Orthorhombic BaCa3Be2N4 from first principles

BaCa3Be2N4 was modelled from Sr2BeN2 (I4/mmm; itself a constructed crystal) by replacing Sr by Ba, then replacing 75% of the Ba by Ca in an ordered pattern.

Structure relaxed by HSE06 in our DFT code. Relaxed separately: r2SCAN (our DFT code) and the machine-learned potential PET-OMAD-S.

Computing times, on virtual CPUs of a shared AMD EPYC server
Method | k-points | One run
HSE06 (our DFT code) | 5×5×5 | 99 s on 2 CPUs
r2SCAN (our DFT code) | 5×5×5 | 40 s on 1 CPU
LAK (VASP) | 5×5×5 | not given
PET-OMAD-S | n/a | under 1 s on 1 CPU
One run is the wall time to compute the 10-atom cell from scratch, at fixed geometry with those k-points, plus any analysis of its bands, orbitals and charges, which differs between methods.

data_BaCa3Be2N4
_symmetry_space_group_name_H-M 'Amm2'
_symmetry_Int_Tables_number 38
_cell_length_a 5.192
_cell_length_b 5.281
_cell_length_c 11.75
_cell_angle_alpha 90
_cell_angle_beta 90
_cell_angle_gamma 90
loop_
_atom_site_label
_atom_site_fract_x
_atom_site_fract_y
_atom_site_fract_z
Be1 0 0 0.9889
Be2 0.5 0 0.5114
N1 0.5 0 0.641
N2 0 0 0.1186
N3 0 0 0.8568
N4 0.5 0 0.3814
Ca1 0.5 0 0.846
Ca2 0 0 0.3443
Ca3 0 0 0.6551
Ba1 0.5 0 0.1565

At 0 K, HSE06 finds no imaginary vibration at the zone centre. Its HSE06 energy of mixing from Ba2BeN2 and Ca2BeN2 in the I4/mmm structure is +93 meV/atom.

Band gap (eV): HSE06 gives 1.39, r2SCAN gives 0.84
Formation energy (eV/atom): HSE06 gives −0.807, r2SCAN gives −0.975, PET-OMAD-S gives −0.893
Volume per atom (Å³): HSE06 gives 16.11, r2SCAN gives 16.15, PET-OMAD-S gives 15.83
Bulk modulus (GPa): PET-OMAD-S gives 77
Harmonic-mean electron mass (m_e): r2SCAN gives 0.336
Harmonic-mean hole mass (m_e): r2SCAN gives 0.67

In HSE06 the gap is direct in this ordered cell. PBEsol in our DFT code disagrees on the band gap, giving 0.37 eV.